Relaxed structures: Pa-3 ZnSe2(110) on Im-3 CoSb3(110)

2 cells of ZnSe2(110) on 2 of CoSb3(110), with [1-10] along [001]; the film is strained by +1.6% and +1.6% in the plane and −0.8% along its normal. The learned potential PET-MAD placed the film on the substrate, for up to three pairs of terminations. DFT then relaxed up to 6 Å on each side of the interface, with the rest of the substrate held and the rest of the film rigid, and the same atoms of each slab alone.

The interface (32 Co, 96 Sb, 80 Se and 40 Zn atoms), relaxed in r2SCAN+rVV10:
248
Lattice="5.2073 7.3643 0 -10.4147 7.3643 0 0 0 61.44" pbc="T T F"
Co -6.56 7.431 6.85
Co 1.251 7.431 6.85
Sb -3.426 4.216 7.628
Sb -7.737 5.483 7.633
Sb 0.074 5.483 7.633
Sb -7.865 9.313 7.572
Sb -0.054 9.314 7.572
Sb -6.029 11.58 7.628
Sb -1.018 2.501 8.746
Sb -3.622 9.865 8.746
Sb -5.137 7.417 8.754
Sb 2.674 7.417 8.754
Sb -9.443 6.685 9.649
Sb -1.632 6.685 9.649
Co 1.281 1.845 9.739
Co -1.322 9.21 9.739
Sb -6.083 4.322 9.793
Sb 1.728 4.322 9.793
Co -3.873 5.501 9.756
Co -6.476 12.865 9.756
Sb -6.932 8.633 10.812
Sb 0.879 8.633 10.812
Sb -2.676 3.628 10.869
Sb -5.279 10.992 10.869
Sb -7.762 5.488 11.832
Sb 0.049 5.488 11.832
Sb 0.03 1.807 11.921
Sb -4.287 6.73 11.941
Sb 3.524 6.73 11.941
Sb -2.573 9.171 11.921
Co -1.302 3.682 12.955
Co -6.509 7.364 12.955
Co 1.302 7.364 12.955
Co -3.906 11.046 12.955
Sb -2.642 5.554 13.969
Sb -8.72 8.004 13.969
Sb -0.909 8.004 13.969
Sb -5.246 12.918 13.969
Sb -2.642 1.868 14.069
Sb -5.246 9.233 14.069
Sb 0.039 3.74 15.083
Sb -6.117 6.081 15.083
Sb 1.694 6.081 15.083
Sb -2.565 11.104 15.083
Co 1.302 1.841 16.144
Sb -4.298 3.039 16.097
Co -3.905 5.523 16.144
Co 3.906 5.523 16.144
Co -1.302 9.205 16.144
Sb -6.902 10.403 16.097
Sb -0.91 0.643 16.191
Sb -3.513 8.007 16.191
Sb -1.694 4.965 17.205
Sb -7.85 7.306 17.205
Sb -0.039 7.306 17.205
Sb -4.298 12.329 17.205
Sb -2.565 1.814 18.219
Sb -5.169 9.178 18.219
Sb 0.91 3.042 18.319
Sb -5.169 5.493 18.319
Sb 2.642 5.493 18.319
Sb -1.694 10.406 18.319
Co -1.302 3.682 19.333
Co -6.509 7.364 19.333
Co 1.302 7.364 19.333
Co -3.906 11.046 19.333
Sb -3.513 4.322 20.347
Sb -7.85 9.236 20.347
Sb -0.039 9.236 20.347
Sb -6.117 11.686 20.347
Sb -7.85 5.551 20.447
Sb -0.039 5.551 20.447
Sb -0.91 2.399 21.461
Sb -5.169 7.422 21.461
Sb 2.642 7.422 21.461
Sb -3.513 9.763 21.461
Co 1.302 1.841 22.522
Co -3.905 5.523 22.522
Co 3.906 5.523 22.522
Sb -9.505 6.721 22.474
Sb -1.694 6.721 22.474
Co -1.302 9.205 22.522
Sb -6.117 4.325 22.569
Sb 1.694 4.325 22.569
Sb -2.642 3.624 23.583
Sb -6.902 8.647 23.583
Sb 0.909 8.647 23.583
Sb -5.246 10.989 23.583
Sb -7.772 5.496 24.597
Sb 0.039 5.496 24.597
Sb 0.039 1.811 24.697
Sb -4.298 6.724 24.697
Sb 3.513 6.724 24.697
Sb -2.565 9.175 24.697
Co -1.302 3.682 25.711
Co -6.509 7.364 25.711
Co 1.302 7.364 25.711
Co -3.906 11.046 25.711
Sb -2.634 5.568 26.675
Sb -0.904 7.999 26.749
Sb -2.659 1.88 26.835
Sb -8.734 7.989 26.76
Sb -5.261 9.246 26.833
Sb -5.253 12.927 26.765
Sb 0.069 3.717 27.787
Sb -6.129 6.065 27.796
Sb 1.73 6.058 27.795
Sb -2.567 11.066 27.872
Sb -4.329 3.102 28.808
Co -3.929 5.553 28.812
Co 1.266 1.846 28.929
Sb -3.527 8.039 28.947
Sb -6.92 10.401 28.898
Co 3.879 5.527 28.988
Co -1.26 9.182 28.971
Sb -0.993 0.714 29.104
Sb -1.674 5.007 29.776
Sb 0.158 7.223 29.952
Sb -7.865 7.297 29.971
Sb -4.301 12.234 29.986
Sb -5.2 9.121 30.95
Sb -5.193 5.51 30.989
Sb -2.701 2.128 31.08
Sb 0.807 3.147 31.073
Sb 2.53 5.546 31.136
Sb -1.58 10.252 31.288
Co -1.417 3.994 32.019
Co -3.861 10.915 31.964
Se -3.053 5.628 32.523
Se -8.054 9.177 32.601
Se -0.04 7.104 33.633
Se -5.419 11.153 33.706
Se -3.3 12.312 33.674
Zn -1.281 9.265 33.815
Zn 3.478 5.842 33.88
Se 2.138 8 33.897
Zn 0.846 2.061 34.424
Se -1.061 3.503 34.358
Zn -4.424 5.851 34.491
Se -6.297 7.297 34.575
Se -4.941 3.503 35.059
Se -4.962 14.511 35.092
Zn -0.285 5.535 35.684
Se -2.847 8.862 35.812
Zn -5.443 9.232 35.901
Zn -2.858 2.078 36.034
Se 2.27 5.125 35.973
Zn -7.816 5.946 36.1
Se -2.747 6.502 36.143
Se -7.991 10.128 36.186
Se -0.867 0.688 37.004
Se -6.038 4.306 37.008
Se 0.476 8.044 37.24
Se -4.655 11.74 37.191
Se -2.679 3.616 38.149
Se -0.446 4.42 38.127
Zn 0.967 2.23 38.239
Zn 3.723 5.822 38.197
Se -7.858 7.31 38.226
Se -5.602 8.065 38.238
Zn -1.496 9.492 38.215
Zn -4.155 5.85 38.267
Se 1.615 7.302 39.172
Se -3.592 10.984 39.172
Se -2.29 7.303 39.429
Se -7.498 10.985 39.429
Se -0.239 1.52 40.403
Zn -2.842 2.174 40.405
Se -5.446 5.202 40.403
Zn -8.049 5.856 40.405
Zn -0.239 5.857 40.404
Zn -5.447 9.54 40.404
Se -0.24 10.191 40.407
Se -5.447 13.873 40.407
Se 1.815 4.408 41.368
Se -3.392 8.09 41.368
Se -2.09 4.408 41.637
Se -7.297 8.09 41.637
Zn 1.066 2.173 42.604
Zn -4.142 5.855 42.604
Zn 3.666 5.855 42.606
Se -0.053 7.295 42.605
Se 2.178 8.099 42.608
Zn -1.542 9.537 42.606
Se -5.261 10.977 42.605
Se -3.03 11.781 42.608
Se -0.989 3.62 43.577
Se -6.196 7.302 43.577
Se -4.894 3.621 43.833
Se -10.101 7.303 43.833
Zn -2.843 2.175 44.808
Se 2.365 5.202 44.807
Zn -8.05 5.857 44.808
Zn -0.238 5.856 44.809
Se -2.843 6.508 44.811
Se -2.842 8.884 44.807
Zn -5.445 9.538 44.809
Se -8.051 10.191 44.811
Se -0.789 0.726 45.773
Se -5.996 4.408 45.773
Se 0.514 8.09 46.041
Se -4.693 11.773 46.041
Zn 1.062 2.173 47.01
Se -2.657 3.613 47.01
Se -0.426 4.417 47.012
Zn -4.145 5.855 47.01
Zn 3.669 5.855 47.008
Se -7.864 7.295 47.01
Se -5.633 8.099 47.012
Zn -1.538 9.537 47.008
Se 1.615 7.302 47.981
Se -3.592 10.984 47.981
Se -2.29 7.303 48.237
Se -7.498 10.985 48.237
Se -0.239 1.52 49.211
Zn -2.842 2.174 49.213
Se -5.446 5.202 49.211
Zn -8.049 5.856 49.213
Zn -0.239 5.857 49.212
Zn -5.447 9.54 49.212
Se -0.24 10.191 49.215
Se -5.447 13.873 49.215
Se 1.817 4.397 50.188
Se -3.39 8.079 50.188
Se -2.091 4.399 50.378
Se -7.299 8.082 50.378
Se 2.165 8.069 51.297
Se -3.042 11.752 51.297
Se -0.099 7.382 51.358
Se -5.307 11.064 51.358
Zn 1.222 2.095 51.5
Zn -3.985 5.777 51.5
Zn 3.585 5.853 51.6
Zn -1.623 9.535 51.6
Se -0.994 3.523 52.302
Se -6.202 7.205 52.302
Se -5.004 3.598 52.876
Se -10.212 7.281 52.876
Zn -0.189 5.697 53.136
Zn -5.396 9.379 53.136
Zn -2.765 2.105 53.311
Zn -7.972 5.787 53.311
Se -2.712 6.462 53.636
Se -7.919 10.144 53.636
Se 2.234 5.165 53.713
Se -2.973 8.847 53.713
Se -1.084 0.917 54.64
Se -6.291 4.599 54.64

The strained slab of Pa-3 ZnSe2(110) alone (80 Se and 40 Zn atoms), relaxed in r2SCAN+rVV10:
120
Lattice="5.2073 7.3643 0 -10.4147 7.3643 0 0 0 35.84" pbc="T T F"
Se -2.334 4.658 6.973
Se -7.541 8.34 6.975
Se -0.087 7.437 7.873
Se -5.295 11.119 7.873
Se 2.252 8.01 7.969
Se -2.956 11.692 7.969
Zn 1.178 2.128 8.322
Zn -4.029 5.811 8.321
Zn 3.826 5.851 8.512
Zn -1.381 9.533 8.512
Se -0.986 3.74 8.748
Se -6.193 7.421 8.749
Se -4.825 3.669 9.312
Se -10.032 7.351 9.312
Zn -0.289 5.954 9.994
Zn -5.496 9.636 9.994
Zn -2.729 2.026 10.105
Zn -7.937 5.708 10.105
Se 2.272 5.224 10.278
Se -2.935 8.906 10.278
Se -2.853 6.54 10.354
Se -8.06 10.222 10.354
Se -0.794 0.725 11.238
Se -6.001 4.407 11.238
Se 0.496 8.088 11.436
Se -4.712 11.77 11.436
Se -2.665 3.601 12.366
Se -0.445 4.434 12.388
Se -7.872 7.283 12.366
Se -5.652 8.116 12.388
Zn 1.012 2.206 12.496
Zn -4.195 5.888 12.496
Zn 3.668 5.86 12.461
Zn -1.539 9.542 12.461
Se 1.603 7.317 13.386
Se -3.605 10.999 13.386
Se -2.303 7.318 13.642
Se -7.51 11 13.642
Se -0.251 1.535 14.616
Zn -2.854 2.188 14.618
Se -5.459 5.217 14.616
Zn -8.061 5.87 14.618
Zn -0.252 5.872 14.617
Zn -5.459 9.554 14.617
Se -0.252 10.205 14.62
Se -5.459 13.887 14.62
Se 1.802 4.423 15.582
Se -3.405 8.105 15.582
Se -2.102 4.423 15.85
Se -7.309 8.105 15.85
Zn 1.053 2.187 16.818
Zn -4.154 5.87 16.818
Zn 3.653 5.87 16.819
Se -0.066 7.31 16.819
Se 2.165 8.114 16.821
Zn -1.554 9.552 16.819
Se -5.273 10.992 16.819
Se -3.042 11.796 16.821
Se -1.001 3.635 17.79
Se -6.208 7.317 17.79
Se -4.907 3.636 18.046
Se -10.114 7.318 18.046
Zn -2.856 2.19 19.021
Se 2.352 5.217 19.02
Zn -8.063 5.872 19.021
Zn -0.25 5.87 19.022
Se -2.856 6.523 19.024
Se -2.855 8.899 19.02
Zn -5.458 9.553 19.022
Se -8.063 10.205 19.024
Se -0.801 0.741 19.986
Se -6.008 4.423 19.986
Se 0.502 8.105 20.255
Se -4.706 11.787 20.255
Zn 1.05 2.188 21.223
Se -2.669 3.628 21.223
Se -0.438 4.432 21.225
Zn -4.158 5.87 21.223
Zn 3.657 5.87 21.222
Se -7.877 7.31 21.223
Se -5.646 8.114 21.225
Zn -1.551 9.552 21.222
Se 1.603 7.317 22.194
Se -3.605 10.999 22.194
Se -2.303 7.318 22.45
Se -7.51 11 22.45
Se -0.251 1.535 23.424
Zn -2.854 2.188 23.426
Se -5.459 5.217 23.424
Zn -8.061 5.87 23.426
Zn -0.252 5.872 23.425
Zn -5.459 9.554 23.425
Se -0.252 10.205 23.428
Se -5.459 13.887 23.428
Se 1.805 4.412 24.401
Se -3.403 8.094 24.401
Se -2.104 4.414 24.592
Se -7.311 8.096 24.592
Se 2.153 8.084 25.511
Se -3.055 11.766 25.511
Se -0.112 7.397 25.571
Se -5.319 11.079 25.571
Zn 1.21 2.11 25.714
Zn -3.998 5.792 25.714
Zn 3.572 5.868 25.813
Zn -1.635 9.55 25.813
Se -1.007 3.538 26.515
Se -6.214 7.22 26.515
Se -5.017 3.613 27.09
Se -10.224 7.295 27.09
Zn -0.201 5.712 27.35
Zn -5.409 9.394 27.35
Zn -2.778 2.119 27.524
Zn -7.985 5.801 27.524
Se -2.725 6.477 27.85
Se -7.932 10.159 27.85
Se 2.222 5.179 27.927
Se -2.985 8.861 27.927
Se -1.096 0.931 28.853
Se -6.303 4.614 28.853

The interface (32 Co, 96 Sb, 80 Se and 40 Zn atoms), relaxed in r2SCAN+rVV10:
248
Lattice="5.2073 7.3643 0 -10.4147 7.3643 0 0 0 61.44" pbc="T T F"
Co -3.97 5.29 6.719
Co -6.573 12.654 6.719
Sb 1.929 3.842 6.86
Sb -0.675 11.207 6.86
Sb -6.895 8.654 7.558
Sb 0.916 8.654 7.558
Sb -2.613 3.575 7.652
Sb -5.217 10.94 7.652
Sb -0.001 1.815 8.59
Sb -4.342 6.766 8.589
Sb 3.469 6.766 8.589
Sb -2.604 9.18 8.59
Sb 0.364 5.242 8.78
Sb -2.24 12.606 8.78
Co -1.289 3.678 9.747
Co -6.525 7.354 9.7
Co 1.286 7.354 9.7
Co -3.893 11.042 9.747
Sb -2.658 5.577 10.675
Sb -8.759 8.014 10.656
Sb -0.948 8.014 10.656
Sb -5.261 12.942 10.675
Sb -5.23 9.214 10.792
Sb 2.581 9.214 10.792
Sb -6.12 6.09 11.845
Sb 1.691 6.09 11.845
Sb 0.037 3.739 11.855
Sb -2.566 11.104 11.855
Sb -4.298 3.039 12.83
Sb -6.902 10.403 12.83
Sb -0.91 0.643 12.924
Co 1.302 1.841 12.877
Co -3.905 5.523 12.877
Co 3.906 5.523 12.877
Sb -3.513 8.007 12.924
Co -1.302 9.205 12.877
Sb -1.694 4.965 13.938
Sb -7.85 7.306 13.938
Sb -0.039 7.306 13.938
Sb -4.298 12.329 13.938
Sb -2.565 1.814 14.952
Sb -5.169 9.178 14.952
Sb 0.91 3.042 15.052
Sb -5.169 5.493 15.052
Sb 2.642 5.493 15.052
Sb -1.694 10.406 15.052
Co -1.302 3.682 16.066
Co -6.509 7.364 16.066
Co 1.302 7.364 16.066
Co -3.906 11.046 16.066
Sb -3.513 4.322 17.079
Sb -7.85 9.236 17.079
Sb -0.039 9.236 17.079
Sb -6.117 11.686 17.079
Sb -7.85 5.551 17.18
Sb -0.039 5.551 17.18
Sb -0.91 2.399 18.193
Sb -5.169 7.422 18.193
Sb 2.642 7.422 18.193
Sb -3.513 9.763 18.193
Sb -9.505 6.721 19.207
Sb -1.694 6.721 19.207
Co 1.302 1.841 19.255
Sb -6.117 4.325 19.302
Sb 1.694 4.325 19.302
Co -3.905 5.523 19.255
Co 3.906 5.523 19.255
Co -1.302 9.205 19.255
Sb -2.642 3.624 20.316
Sb -6.902 8.647 20.316
Sb 0.909 8.647 20.316
Sb -5.246 10.989 20.316
Sb -7.772 5.496 21.329
Sb 0.039 5.496 21.329
Sb 0.039 1.811 21.43
Sb -4.298 6.724 21.43
Sb 3.513 6.724 21.43
Sb -2.565 9.175 21.43
Co -1.302 3.682 22.443
Co -6.509 7.364 22.443
Co 1.302 7.364 22.443
Co -3.906 11.046 22.443
Sb -2.642 5.554 23.457
Sb -8.72 8.004 23.457
Sb -0.909 8.004 23.457
Sb -5.246 12.918 23.457
Sb -2.642 1.868 23.557
Sb -5.246 9.233 23.557
Sb 0.039 3.74 24.571
Sb -6.117 6.081 24.571
Sb 1.694 6.081 24.571
Sb -2.565 11.104 24.571
Co 1.302 1.841 25.632
Sb -4.298 3.039 25.585
Co -3.905 5.523 25.632
Co 3.906 5.523 25.632
Co -1.302 9.205 25.632
Sb -6.902 10.403 25.585
Sb -0.91 0.643 25.679
Sb -3.513 8.007 25.679
Sb -1.676 4.993 26.667
Sb -7.875 7.284 26.667
Sb 0.003 7.324 26.708
Sb -4.304 12.299 26.68
Sb -2.553 1.862 27.714
Sb -5.207 9.145 27.693
Sb 0.928 3.069 27.805
Sb -5.187 5.466 27.786
Sb -1.701 10.366 27.825
Sb 2.7 5.486 27.89
Co -1.277 3.74 28.789
Co -6.561 7.319 28.801
Co -3.935 10.986 28.769
Co 1.348 7.418 28.884
Sb -3.486 4.387 29.801
Sb -0.269 5.798 29.843
Sb -7.883 9.181 29.828
Sb -0.006 9.322 29.921
Sb -6.093 11.572 29.921
Sb -2.838 12.911 29.853
Sb -5.227 7.342 30.918
Sb -0.782 2.617 30.97
Sb 2.606 7.705 31.102
Sb -3.581 9.822 31.057
Sb -5.003 14.231 31.285
Sb -2.007 6.85 31.762
Co -9.088 8.963 31.995
Co -1.295 9.169 31.989
Se -7.264 7.613 32.623
Se -2.324 3.853 32.663
Zn -4.059 10.892 33.422
Se 0.302 9.785 33.529
Zn 1.797 7.604 33.84
Se -5.02 13.227 33.761
Se 3.098 5.223 33.857
Se 1.057 2.338 34.241
Se -2.03 9.379 34.211
Zn -0.696 3.928 34.425
Se -4.138 6.073 34.623
Zn -5.923 7.644 34.603
Se -0.148 6.291 34.984
Se -5.5 9.975 35.229
Zn -2.571 7.468 35.873
Se 3.035 8.435 36.009
Se -2.305 12.188 36.045
Zn 0.411 0.759 36.054
Se -2.284 3.437 36.225
Zn 3.07 4.465 36.25
Zn -4.996 4.423 36.284
Se -7.558 7.176 36.339
Se 0.94 5.648 37.025
Se -4.193 9.259 37.073
Se -0.285 9.388 37.3
Se -5.462 13.063 37.329
Se -2.337 6.421 38.222
Se -7.556 10.161 38.242
Se 0.62 2.006 38.287
Zn -0.866 4.157 38.302
Zn 1.691 7.935 38.267
Zn -3.375 11.521 38.272
Se -4.592 5.691 38.409
Zn -6.054 7.908 38.35
Se 3.812 6.437 39.265
Se -1.395 10.119 39.265
Se -2.697 2.754 39.522
Se -7.904 6.436 39.522
Zn -4.748 4.199 40.497
Se 0.459 4.855 40.495
Se 0.46 7.231 40.499
Zn -9.955 7.881 40.497
Zn -2.146 7.883 40.498
Se -4.748 8.537 40.495
Se -4.748 10.913 40.499
Zn -7.353 11.565 40.498
Se -1.595 1.966 41.461
Se -6.802 5.648 41.461
Se -2.897 5.649 41.73
Se -8.105 9.331 41.73
Zn -0.845 4.202 42.697
Se 3.25 5.64 42.701
Zn -6.053 7.884 42.697
Zn 1.762 7.884 42.699
Se -1.958 9.322 42.701
Se 0.273 10.126 42.698
Zn -3.446 11.566 42.699
Se -4.934 13.808 42.698
Se 1.209 2.755 43.669
Se -3.999 6.437 43.669
Se -0.093 6.436 43.926
Se -5.301 10.118 43.926
Se -2.144 3.548 44.904
Zn -4.749 4.201 44.902
Se -7.351 7.23 44.904
Zn -9.957 7.883 44.902
Zn -2.144 7.881 44.901
Se 3.063 8.537 44.9
Zn -7.352 11.564 44.901
Se -2.145 12.219 44.9
Se 1.009 5.649 45.865
Se -4.199 9.331 45.865
Se -0.294 9.331 46.134
Se -5.501 13.013 46.134
Se 0.646 1.958 47.105
Zn -0.842 4.202 47.103
Se -4.561 5.64 47.105
Se -2.33 6.444 47.102
Zn -6.049 7.884 47.103
Zn 1.758 7.884 47.101
Se -7.538 10.126 47.102
Zn -3.449 11.566 47.101
Se 3.812 6.437 48.074
Se -1.395 10.119 48.074
Se -2.697 2.754 48.33
Se -7.904 6.436 48.33
Zn -4.748 4.199 49.305
Se 0.459 4.855 49.304
Se 0.46 7.231 49.308
Zn -9.955 7.881 49.305
Zn -2.146 7.883 49.306
Se -4.748 8.537 49.304
Se -4.748 10.913 49.308
Zn -7.353 11.565 49.306
Se -1.597 1.977 50.281
Se -6.804 5.66 50.281
Se -2.896 5.657 50.471
Se -8.103 9.339 50.471
Se 3.262 5.669 51.39
Se -1.945 9.352 51.39
Se 0.32 10.039 51.451
Se -4.888 13.721 51.451
Zn -1.002 4.279 51.593
Zn -6.21 7.962 51.593
Zn 1.843 7.886 51.693
Zn -3.364 11.568 51.693
Se 1.215 2.851 52.395
Se -3.993 6.533 52.395
Se 0.017 6.458 52.969
Se -5.19 10.14 52.969
Zn 0.409 0.678 53.229
Zn -4.799 4.36 53.229
Zn 2.985 4.27 53.404
Zn -2.222 7.952 53.404
Se -2.275 3.595 53.729
Se -7.482 7.277 53.729
Se 3.193 8.574 53.806
Se -2.014 12.257 53.806
Se 1.304 5.458 54.732
Se -3.904 9.14 54.732
